Relaxed structures from a DFT study of H2 adsorbed on Ru(0001) precovered with 5.9 I per nm²

They can include metastable forms and reference structures, such as a clean host or a free molecule. Learned potentials proposed many of the starting structures, and made any amorphous part.

A slab (H2I6Ru64), relaxed in rev-vdW-DF2 with the first 32 atoms held:
72
Lattice="10.8425 0 0 -5.4212 9.3898 0 0 0 25" pbc="T T F"
Ru 0 1.565 6
Ru 2.711 1.565 6
Ru 5.421 1.565 6
Ru 8.132 1.565 6
Ru -1.355 3.912 6
Ru 1.355 3.912 6
Ru 4.066 3.912 6
Ru 6.777 3.912 6
Ru -2.711 6.26 6
Ru 0 6.26 6
Ru 2.711 6.26 6
Ru 5.421 6.26 6
Ru -4.066 8.607 6
Ru -1.355 8.607 6
Ru 1.355 8.607 6
Ru 4.066 8.607 6
Ru 1.355 0.783 8.138
Ru 4.066 0.783 8.138
Ru 6.777 0.783 8.138
Ru 9.487 0.783 8.138
Ru 0 3.13 8.138
Ru 2.711 3.13 8.138
Ru 5.421 3.13 8.138
Ru 8.132 3.13 8.138
Ru -1.355 5.477 8.138
Ru 1.355 5.477 8.138
Ru 4.066 5.477 8.138
Ru 6.777 5.477 8.138
Ru -2.711 7.825 8.138
Ru 0 7.825 8.138
Ru 2.711 7.825 8.138
Ru 5.421 7.825 8.138
Ru 0.014 1.559 10.265
Ru 2.711 1.564 10.271
Ru 5.425 1.571 10.268
Ru 8.144 1.567 10.268
Ru -1.357 3.905 10.277
Ru 1.361 3.914 10.263
Ru 4.07 3.904 10.271
Ru 6.781 3.909 10.273
Ru -2.707 6.257 10.26
Ru 0.005 6.257 10.275
Ru 2.706 6.25 10.267
Ru 5.426 6.264 10.274
Ru -4.061 8.605 10.274
Ru -1.345 8.603 10.278
Ru 1.354 8.61 10.264
Ru 4.069 8.596 10.266
Ru 1.367 0.757 12.333
Ru 4.093 0.795 12.319
Ru 6.782 0.788 12.307
Ru 9.499 0.774 12.304
Ru 0.004 3.098 12.313
Ru 5.438 3.152 12.331
Ru -1.354 5.482 12.314
Ru 1.331 5.476 12.335
Ru 4.046 5.491 12.314
Ru 6.785 5.477 12.313
Ru -2.714 7.819 12.316
Ru 2.704 7.818 12.305
Ru 2.726 3.123 12.373
Ru 8.126 3.127 12.359
Ru 0.011 7.815 12.351
Ru 5.425 7.831 12.351
H 3.057 2.896 14.094
H 2.325 3.392 14.072
I 5.539 0.37 14.636
I -1.086 2.075 14.628
I 3.708 6.947 14.628
I 6.476 4.201 14.652
I -0.101 5.856 14.659
I -3.642 8.746 14.662

A slab (H2I6Ru64), relaxed in rev-vdW-DF2 with the first 32 atoms held:
72
Lattice="10.8425 0 0 -5.4212 9.3898 0 0 0 25" pbc="T T F"
Ru 0 1.565 6
Ru 2.711 1.565 6
Ru 5.421 1.565 6
Ru 8.132 1.565 6
Ru -1.355 3.912 6
Ru 1.355 3.912 6
Ru 4.066 3.912 6
Ru 6.777 3.912 6
Ru -2.711 6.26 6
Ru 0 6.26 6
Ru 2.711 6.26 6
Ru 5.421 6.26 6
Ru -4.066 8.607 6
Ru -1.355 8.607 6
Ru 1.355 8.607 6
Ru 4.066 8.607 6
Ru 1.355 0.783 8.138
Ru 4.066 0.783 8.138
Ru 6.777 0.783 8.138
Ru 9.487 0.783 8.138
Ru 0 3.13 8.138
Ru 2.711 3.13 8.138
Ru 5.421 3.13 8.138
Ru 8.132 3.13 8.138
Ru -1.355 5.477 8.138
Ru 1.355 5.477 8.138
Ru 4.066 5.477 8.138
Ru 6.777 5.477 8.138
Ru -2.711 7.825 8.138
Ru 0 7.825 8.138
Ru 2.711 7.825 8.138
Ru 5.421 7.825 8.138
Ru 0.013 1.563 10.267
Ru 2.712 1.563 10.257
Ru 5.424 1.563 10.265
Ru 8.134 1.559 10.266
Ru -1.356 3.909 10.264
Ru 1.363 3.918 10.268
Ru 4.071 3.909 10.281
Ru 6.778 3.911 10.264
Ru -2.703 6.257 10.256
Ru 0.009 6.255 10.269
Ru 2.71 6.253 10.279
Ru 5.423 6.269 10.279
Ru -4.064 8.604 10.272
Ru -1.349 8.608 10.269
Ru 1.365 8.606 10.274
Ru 4.065 8.596 10.277
Ru 1.37 0.767 12.323
Ru 4.084 0.795 12.315
Ru 6.761 0.789 12.327
Ru 9.49 0.785 12.311
Ru -0.008 3.118 12.306
Ru 5.439 3.137 12.325
Ru 8.142 3.126 12.317
Ru -1.36 5.476 12.311
Ru 1.337 5.477 12.341
Ru 4.078 5.474 12.332
Ru 6.787 5.473 12.307
Ru -2.711 7.823 12.312
Ru 0.004 7.803 12.328
Ru 2.722 7.82 12.348
Ru 2.708 3.135 12.371
Ru 5.436 7.853 12.355
H 2.725 2.721 14.09
H 2.459 3.564 14.067
I -1.357 2.362 14.566
I 5.573 4.706 14.579
I -0.11 6.118 14.587
I -3.853 8.671 14.604
I 5.406 0.718 14.683
I 3.202 7.821 14.975

A slab (H2I6Ru64), relaxed in rev-vdW-DF2 with the first 32 atoms held:
72
Lattice="10.8425 0 0 -5.4212 9.3898 0 0 0 25" pbc="T T F"
Ru 0 1.565 6
Ru 2.711 1.565 6
Ru 5.421 1.565 6
Ru 8.132 1.565 6
Ru -1.355 3.912 6
Ru 1.355 3.912 6
Ru 4.066 3.912 6
Ru 6.777 3.912 6
Ru -2.711 6.26 6
Ru 0 6.26 6
Ru 2.711 6.26 6
Ru 5.421 6.26 6
Ru -4.066 8.607 6
Ru -1.355 8.607 6
Ru 1.355 8.607 6
Ru 4.066 8.607 6
Ru 1.355 0.783 8.138
Ru 4.066 0.783 8.138
Ru 6.777 0.783 8.138
Ru 9.487 0.783 8.138
Ru 0 3.13 8.138
Ru 2.711 3.13 8.138
Ru 5.421 3.13 8.138
Ru 8.132 3.13 8.138
Ru -1.355 5.477 8.138
Ru 1.355 5.477 8.138
Ru 4.066 5.477 8.138
Ru 6.777 5.477 8.138
Ru -2.711 7.825 8.138
Ru 0 7.825 8.138
Ru 2.711 7.825 8.138
Ru 5.421 7.825 8.138
Ru 0.005 1.569 10.277
Ru 2.716 1.563 10.281
Ru 5.424 1.564 10.264
Ru 8.137 1.558 10.273
Ru -1.347 3.908 10.269
Ru 1.354 3.904 10.268
Ru 4.068 3.913 10.257
Ru 6.778 3.908 10.268
Ru -2.705 6.255 10.256
Ru 0.002 6.262 10.264
Ru 2.718 6.251 10.267
Ru 5.424 6.26 10.272
Ru -4.074 8.602 10.279
Ru -1.354 8.607 10.264
Ru 1.361 8.608 10.265
Ru 4.075 8.614 10.276
Ru 1.362 0.776 12.332
Ru 4.069 0.764 12.324
Ru 6.762 0.793 12.326
Ru 9.496 0.775 12.345
Ru -0.01 3.146 12.34
Ru 5.418 3.108 12.314
Ru 8.151 3.138 12.328
Ru -1.358 5.482 12.311
Ru 1.36 5.492 12.306
Ru 4.086 5.474 12.323
Ru 6.777 5.479 12.311
Ru -2.702 7.819 12.307
Ru 0.007 7.819 12.317
Ru 2.708 7.822 12.311
Ru 2.703 3.131 12.369
Ru 5.403 7.8 12.357
H 2.221 3.138 14.07
H 3.081 3.345 14.082
I -1.288 4.079 14.587
I 5.474 6.04 14.605
I 1.341 7.038 14.566
I -2.647 9.258 14.578
I 6.144 2.001 14.683
I 9.736 0.354 14.97

A slab (H2I6Ru64), relaxed in rev-vdW-DF2 with the first 32 atoms held:
72
Lattice="10.8425 0 0 -5.4212 9.3898 0 0 0 25" pbc="T T F"
Ru 0 1.565 6
Ru 2.711 1.565 6
Ru 5.421 1.565 6
Ru 8.132 1.565 6
Ru -1.355 3.912 6
Ru 1.355 3.912 6
Ru 4.066 3.912 6
Ru 6.777 3.912 6
Ru -2.711 6.26 6
Ru 0 6.26 6
Ru 2.711 6.26 6
Ru 5.421 6.26 6
Ru -4.066 8.607 6
Ru -1.355 8.607 6
Ru 1.355 8.607 6
Ru 4.066 8.607 6
Ru 1.355 0.783 8.138
Ru 4.066 0.783 8.138
Ru 6.777 0.783 8.138
Ru 9.487 0.783 8.138
Ru 0 3.13 8.138
Ru 2.711 3.13 8.138
Ru 5.421 3.13 8.138
Ru 8.132 3.13 8.138
Ru -1.355 5.477 8.138
Ru 1.355 5.477 8.138
Ru 4.066 5.477 8.138
Ru 6.777 5.477 8.138
Ru -2.711 7.825 8.138
Ru 0 7.825 8.138
Ru 2.711 7.825 8.138
Ru 5.421 7.825 8.138
Ru 0 1.576 10.266
Ru 2.716 1.57 10.271
Ru 5.433 1.569 10.271
Ru 8.142 1.557 10.269
Ru -1.336 3.907 10.267
Ru 1.349 3.898 10.266
Ru 4.071 3.911 10.27
Ru 6.773 3.905 10.274
Ru -2.708 6.256 10.271
Ru -0.004 6.255 10.27
Ru 2.715 6.263 10.272
Ru 5.424 6.257 10.26
Ru -4.056 8.602 10.274
Ru -1.358 8.609 10.267
Ru 1.36 8.596 10.269
Ru 4.072 8.607 10.271
Ru 1.375 0.817 12.325
Ru 4.07 0.787 12.311
Ru 6.785 0.775 12.309
Ru 9.513 0.782 12.34
Ru 0.003 3.129 12.319
Ru 8.157 3.095 12.32
Ru 2.702 3.15 12.338
Ru -1.368 5.456 12.339
Ru 1.319 5.471 12.323
Ru 4.074 5.478 12.312
Ru 6.776 5.482 12.313
Ru -0.004 7.82 12.309
Ru 5.42 7.819 12.315
Ru 5.411 3.13 12.367
Ru -2.702 7.814 12.356
Ru 2.719 7.832 12.357
I 2.808 0.377 14.633
I 7.061 2.079 14.627
I 3.78 4.185 14.639
I -2.798 5.858 14.648
I 0.993 6.934 14.629
I 4.469 8.73 14.65
H 0.031 9.359 17.135
H 0.102 9.329 17.883

A slab (H2I6Ru64), relaxed in rev-vdW-DF2 with the first 32 atoms held:
72
Lattice="10.8425 0 0 -5.4212 9.3898 0 0 0 25" pbc="T T F"
Ru 0 1.565 6
Ru 2.711 1.565 6
Ru 5.421 1.565 6
Ru 8.132 1.565 6
Ru -1.355 3.912 6
Ru 1.355 3.912 6
Ru 4.066 3.912 6
Ru 6.777 3.912 6
Ru -2.711 6.26 6
Ru 0 6.26 6
Ru 2.711 6.26 6
Ru 5.421 6.26 6
Ru -4.066 8.607 6
Ru -1.355 8.607 6
Ru 1.355 8.607 6
Ru 4.066 8.607 6
Ru 1.355 0.783 8.138
Ru 4.066 0.783 8.138
Ru 6.777 0.783 8.138
Ru 9.487 0.783 8.138
Ru 0 3.13 8.138
Ru 2.711 3.13 8.138
Ru 5.421 3.13 8.138
Ru 8.132 3.13 8.138
Ru -1.355 5.477 8.138
Ru 1.355 5.477 8.138
Ru 4.066 5.477 8.138
Ru 6.777 5.477 8.138
Ru -2.711 7.825 8.138
Ru 0 7.825 8.138
Ru 2.711 7.825 8.138
Ru 5.421 7.825 8.138
Ru -0.002 1.575 10.266
Ru 2.715 1.57 10.271
Ru 5.432 1.568 10.272
Ru 8.141 1.558 10.269
Ru -1.337 3.908 10.267
Ru 1.35 3.898 10.267
Ru 4.069 3.911 10.271
Ru 6.772 3.905 10.274
Ru -2.707 6.255 10.272
Ru -0.003 6.255 10.271
Ru 2.715 6.264 10.273
Ru 5.424 6.258 10.26
Ru -4.056 8.602 10.274
Ru -1.358 8.609 10.268
Ru 1.358 8.596 10.269
Ru 4.072 8.607 10.272
Ru 1.374 0.816 12.326
Ru 4.068 0.787 12.312
Ru 6.784 0.776 12.309
Ru 9.512 0.783 12.34
Ru 0.002 3.129 12.319
Ru 2.702 3.15 12.339
Ru 8.155 3.095 12.322
Ru -1.369 5.457 12.341
Ru 1.319 5.473 12.326
Ru 4.073 5.478 12.313
Ru 6.776 5.481 12.313
Ru -0.005 7.819 12.311
Ru 5.421 7.82 12.314
Ru 5.411 3.129 12.367
Ru -2.703 7.813 12.356
Ru 2.72 7.834 12.357
I 2.804 0.386 14.637
I 7.049 2.078 14.626
I 3.777 4.191 14.641
I -2.807 5.861 14.647
I 0.966 6.929 14.638
I 4.455 8.722 14.644
H 9.121 2.623 17.793
H 8.672 2.356 18.333

A slab (H2I6Ru64), relaxed in rev-vdW-DF2 with the first 32 atoms held:
72
Lattice="10.8425 0 0 -5.4212 9.3898 0 0 0 25" pbc="T T F"
Ru 0 1.565 6
Ru 2.711 1.565 6
Ru 5.421 1.565 6
Ru 8.132 1.565 6
Ru -1.355 3.912 6
Ru 1.355 3.912 6
Ru 4.066 3.912 6
Ru 6.777 3.912 6
Ru -2.711 6.26 6
Ru 0 6.26 6
Ru 2.711 6.26 6
Ru 5.421 6.26 6
Ru -4.066 8.607 6
Ru -1.355 8.607 6
Ru 1.355 8.607 6
Ru 4.066 8.607 6
Ru 1.355 0.783 8.138
Ru 4.066 0.783 8.138
Ru 6.777 0.783 8.138
Ru 9.487 0.783 8.138
Ru 0 3.13 8.138
Ru 2.711 3.13 8.138
Ru 5.421 3.13 8.138
Ru 8.132 3.13 8.138
Ru -1.355 5.477 8.138
Ru 1.355 5.477 8.138
Ru 4.066 5.477 8.138
Ru 6.777 5.477 8.138
Ru -2.711 7.825 8.138
Ru 0 7.825 8.138
Ru 2.711 7.825 8.138
Ru 5.421 7.825 8.138
Ru -0.002 1.561 10.271
Ru 2.715 1.569 10.274
Ru 5.424 1.563 10.259
Ru 8.135 1.561 10.271
Ru -1.359 3.914 10.268
Ru 1.359 3.902 10.27
Ru 4.073 3.912 10.272
Ru 6.787 3.908 10.275
Ru -2.706 6.265 10.271
Ru 0.011 6.264 10.272
Ru 2.72 6.252 10.269
Ru 5.42 6.271 10.266
Ru -4.072 8.594 10.267
Ru -1.351 8.607 10.27
Ru 1.351 8.599 10.275
Ru 4.084 8.603 10.267
Ru 1.318 0.778 12.326
Ru 4.074 0.784 12.313
Ru 6.777 0.786 12.314
Ru 9.475 0.761 12.341
Ru -0.005 3.124 12.311
Ru 5.422 3.125 12.316
Ru -1.354 5.481 12.313
Ru 1.363 5.472 12.31
Ru 4.092 5.478 12.341
Ru 6.797 5.512 12.327
Ru -2.719 7.846 12.338
Ru 2.734 7.79 12.321
Ru 5.424 7.824 12.32
Ru 2.721 3.139 12.358
Ru 8.14 3.116 12.356
Ru -0.011 7.825 12.369
I 8.041 1.168 14.648
I 0.972 2.234 14.639
I 4.449 4.018 14.645
I -2.614 5.084 14.644
I 1.645 6.765 14.632
I -1.641 8.885 14.639
H 5.548 7.69 16.485
H 5.411 8.172 17.046
